Relaxed structures: F-43m ZnTe(111)B on P-3m1 CaCd2As2(0001)

4 cells of ZnTe(111)B on 4 of CaCd2As2(0001), with [01-1] along [11-20]; the film is strained by +2.2% and +2.2% in the plane and −1.1% along its normal. The learned potential PET-MAD placed the film on the substrate, for up to three pairs of terminations. DFT then relaxed up to 6 Å on each side of the interface, with the rest of the substrate held and the rest of the film rigid, and the same atoms of each slab alone.

The strained slab of F-43m ZnTe(111)B alone (28 Te and 28 Zn atoms), relaxed in r2SCAN+rVV10:
56
Lattice="8.7953 0 0 -4.3977 7.617 0 0 0 34.56" pbc="T T F"
Te 4.398 2.535 6.67
Te 0.002 2.505 6.805
Te -2.238 6.367 6.804
Te 2.221 6.356 6.806
Zn -0.005 5.075 7.32
Zn 4.4 0.186 7.782
Zn 2.364 3.707 7.781
Zn 6.436 3.704 7.782
Zn 4.401 7.608 7.952
Te 4.388 0.009 10.438
Te 2.197 3.805 10.436
Te 6.581 3.806 10.437
Te 8.785 0.001 10.529
Zn 2.191 1.27 11.286
Zn 6.589 1.27 11.286
Zn -0.008 5.078 11.286
Zn 4.39 5.078 11.286
Te 2.191 1.27 13.926
Te 6.589 1.27 13.926
Te -0.008 5.078 13.926
Te 4.39 5.078 13.926
Zn -0.008 2.539 14.759
Zn 4.39 2.539 14.759
Zn -2.206 6.348 14.759
Zn 2.191 6.348 14.759
Te -0.008 2.539 17.399
Te 4.39 2.539 17.399
Te -2.207 6.348 17.399
Te 2.191 6.348 17.399
Zn 4.39 0 18.232
Zn 8.788 0 18.232
Zn 2.191 3.808 18.232
Zn 6.589 3.808 18.232
Te 4.39 0 20.872
Te 8.787 0 20.872
Te 2.191 3.809 20.872
Te 6.589 3.809 20.872
Zn 2.191 1.27 21.705
Zn 6.589 1.27 21.705
Zn -0.008 5.078 21.705
Zn 4.39 5.078 21.705
Te 6.587 1.277 24.335
Te -0.014 5.079 24.335
Te 4.391 5.079 24.335
Te 2.189 1.273 24.356
Zn 2.189 6.352 25.133
Zn -0.017 2.548 25.21
Zn 4.396 2.548 25.21
Zn -2.209 6.344 25.212
Te 2.188 6.351 27.813
Zn 0.148 0.091 27.891
Zn 4.226 0.09 27.887
Te -0.179 2.636 27.862
Te 4.551 2.636 27.863
Zn 2.187 3.632 27.89
Te -2.211 6.151 27.865

The interface (32 As, 16 Ca, 32 Cd, 28 Te and 28 Zn atoms), relaxed in r2SCAN+rVV10:
136
Lattice="8.7953 0 0 -4.3977 7.617 0 0 0 67.2" pbc="T T F"
Cd 2.197 1.271 6.587
Cd 6.595 1.271 6.587
Cd -0.002 5.08 6.587
Cd 4.396 5.08 6.587
As -0.004 2.54 7.156
As 4.393 2.54 7.156
As -2.203 6.349 7.156
As 2.194 6.349 7.156
Ca 0.002 0.005 8.96
Ca 4.4 0.005 8.96
Ca -2.197 3.813 8.96
Ca 2.201 3.813 8.96
As 2.198 1.27 10.642
As 6.596 1.27 10.642
As -0.001 5.078 10.642
As 4.397 5.078 10.642
Cd 0 2.539 11.553
Cd 4.398 2.539 11.553
Cd -2.199 6.348 11.553
Cd 2.199 6.348 11.553
Cd 2.199 1.27 13.46
Cd 6.597 1.27 13.46
Cd 0 5.078 13.46
Cd 4.398 5.078 13.46
As 0 2.539 14.397
As 4.398 2.539 14.397
As -2.199 6.348 14.397
As 2.199 6.348 14.397
Ca 0 0 16.084
Ca 4.398 0 16.084
Ca -2.199 3.808 16.084
Ca 2.199 3.808 16.084
As 2.199 1.27 17.771
As 6.597 1.27 17.771
As 0 5.078 17.771
As 4.398 5.078 17.771
Cd 0 2.539 18.708
Cd 4.398 2.539 18.708
Cd -2.199 6.348 18.708
Cd 2.199 6.348 18.708
Cd 2.199 1.27 20.615
Cd 6.597 1.27 20.615
Cd 0 5.078 20.615
Cd 4.398 5.078 20.615
As 0 2.539 21.552
As 4.398 2.539 21.552
As -2.199 6.348 21.552
As 2.199 6.348 21.552
Ca 0 0 23.239
Ca 4.398 0 23.239
Ca -2.199 3.808 23.239
Ca 2.199 3.808 23.239
As 2.199 1.27 24.926
As 6.597 1.27 24.926
As 0 5.078 24.926
As 4.398 5.078 24.926
Cd 0 2.539 25.863
Cd 4.398 2.539 25.863
Cd -2.199 6.348 25.863
Cd 2.199 6.348 25.863
Cd 2.199 1.27 27.77
Cd 6.597 1.27 27.77
Cd 0 5.078 27.77
Cd 4.398 5.078 27.77
As 0.007 2.538 28.679
As 4.399 2.538 28.679
As -2.195 6.345 28.677
As 2.203 6.342 28.679
Ca 4.405 0.003 30.385
Ca 8.789 0.004 30.385
Ca 2.2 3.808 30.409
Ca 6.597 3.8 30.385
As 2.193 1.271 32.143
As 6.59 1.273 32.078
As 4.394 5.082 32.143
As -0.007 5.082 32.154
Cd -0.019 2.527 32.838
Cd 4.413 2.53 32.839
Cd -2.202 6.349 32.773
Cd 2.199 6.37 32.839
Te 0.055 2.567 35.86
Te 4.345 2.57 35.864
Te 2.201 6.286 35.86
Zn 4.905 0.289 36.933
Zn 8.277 0.299 36.942
Zn 6.6 3.224 36.934
Zn 2.198 3.809 36.878
Te -2.198 3.819 39.484
Te 2.199 3.807 39.506
Te -4.384 7.607 39.486
Te -0.011 7.609 39.483
Zn 2.203 1.287 40.315
Zn 6.6 1.265 40.327
Zn 0.02 5.066 40.315
Zn 4.383 5.063 40.315
Te 2.191 1.27 42.963
Te 6.588 1.27 42.963
Te -0.008 5.078 42.963
Te 4.389 5.078 42.963
Zn -0.008 2.539 43.796
Zn 4.389 2.539 43.796
Zn -2.207 6.347 43.796
Zn 2.191 6.347 43.796
Te -0.008 2.539 46.436
Te 4.389 2.539 46.436
Te -2.207 6.348 46.436
Te 2.191 6.348 46.436
Zn 4.39 0 47.269
Zn 8.787 0 47.269
Zn 2.191 3.808 47.269
Zn 6.588 3.808 47.269
Te 4.389 0 49.909
Te 8.787 0 49.909
Te 2.191 3.808 49.909
Te 6.588 3.808 49.909
Zn 2.191 1.269 50.742
Zn 6.588 1.269 50.742
Zn -0.008 5.078 50.742
Zn 4.389 5.078 50.742
Te 2.191 1.27 53.382
Te 6.588 1.27 53.382
Te -0.008 5.078 53.382
Te 4.389 5.078 53.382
Zn -0.008 2.534 54.183
Zn 4.39 2.541 54.153
Zn -2.213 6.352 54.179
Zn 2.196 6.352 54.169
Te -0.002 2.411 56.881
Te 4.396 2.545 56.897
Te -2.311 6.412 56.876
Te 2.295 6.41 56.852
Zn -2.117 3.86 57.085
Zn 2.115 3.86 57.076
Zn -0.004 7.527 57.075
Zn 4.384 7.611 58.264
Te 4.228 7.533 60.665

The strained slab of F-43m ZnTe(111)B alone (28 Te and 28 Zn atoms), relaxed in r2SCAN+rVV10:
56
Lattice="8.7953 0 0 -4.3977 7.617 0 0 0 38.4" pbc="T T F"
Te 0.045 2.56 6.787
Te 4.346 2.565 6.786
Te 2.199 6.292 6.787
Zn 2.197 3.806 7.841
Zn 4.938 0.31 7.897
Zn 8.252 0.309 7.902
Zn 6.595 3.179 7.897
Te -2.205 3.82 10.446
Te -4.39 7.604 10.45
Te -0.022 7.604 10.445
Te 2.192 3.804 10.471
Zn 2.194 1.289 11.275
Zn 6.591 1.263 11.288
Zn 0.016 5.06 11.275
Zn 4.371 5.059 11.275
Te 2.189 1.262 13.921
Te 6.586 1.262 13.921
Te -0.01 5.07 13.921
Te 4.388 5.07 13.921
Zn -0.01 2.531 14.754
Zn 4.388 2.531 14.754
Zn -2.209 6.34 14.754
Zn 2.189 6.34 14.754
Te -0.01 2.531 17.394
Te 4.388 2.531 17.394
Te -2.209 6.34 17.394
Te 2.189 6.34 17.394
Zn 2.189 3.801 18.227
Zn 6.587 3.801 18.227
Zn -0.01 7.609 18.227
Zn 4.388 7.609 18.227
Te 2.189 3.801 20.867
Te 6.586 3.801 20.867
Te -0.01 7.609 20.867
Te 4.388 7.609 20.867
Zn 2.189 1.262 21.7
Zn 6.587 1.262 21.7
Zn -0.01 5.07 21.7
Zn 4.388 5.07 21.7
Te 2.189 1.262 24.34
Te 6.586 1.262 24.34
Te -0.01 5.07 24.34
Te 4.388 5.07 24.34
Zn -0.009 2.526 25.141
Zn 4.388 2.534 25.11
Zn -2.215 6.345 25.137
Zn 2.194 6.345 25.127
Te -0.004 2.404 27.839
Te -2.313 6.404 27.834
Te 2.293 6.402 27.81
Te 4.395 2.538 27.855
Zn -2.118 3.852 28.043
Zn 2.114 3.852 28.034
Zn -0.006 7.52 28.032
Zn 4.382 7.603 29.222
Te 4.226 7.525 31.623
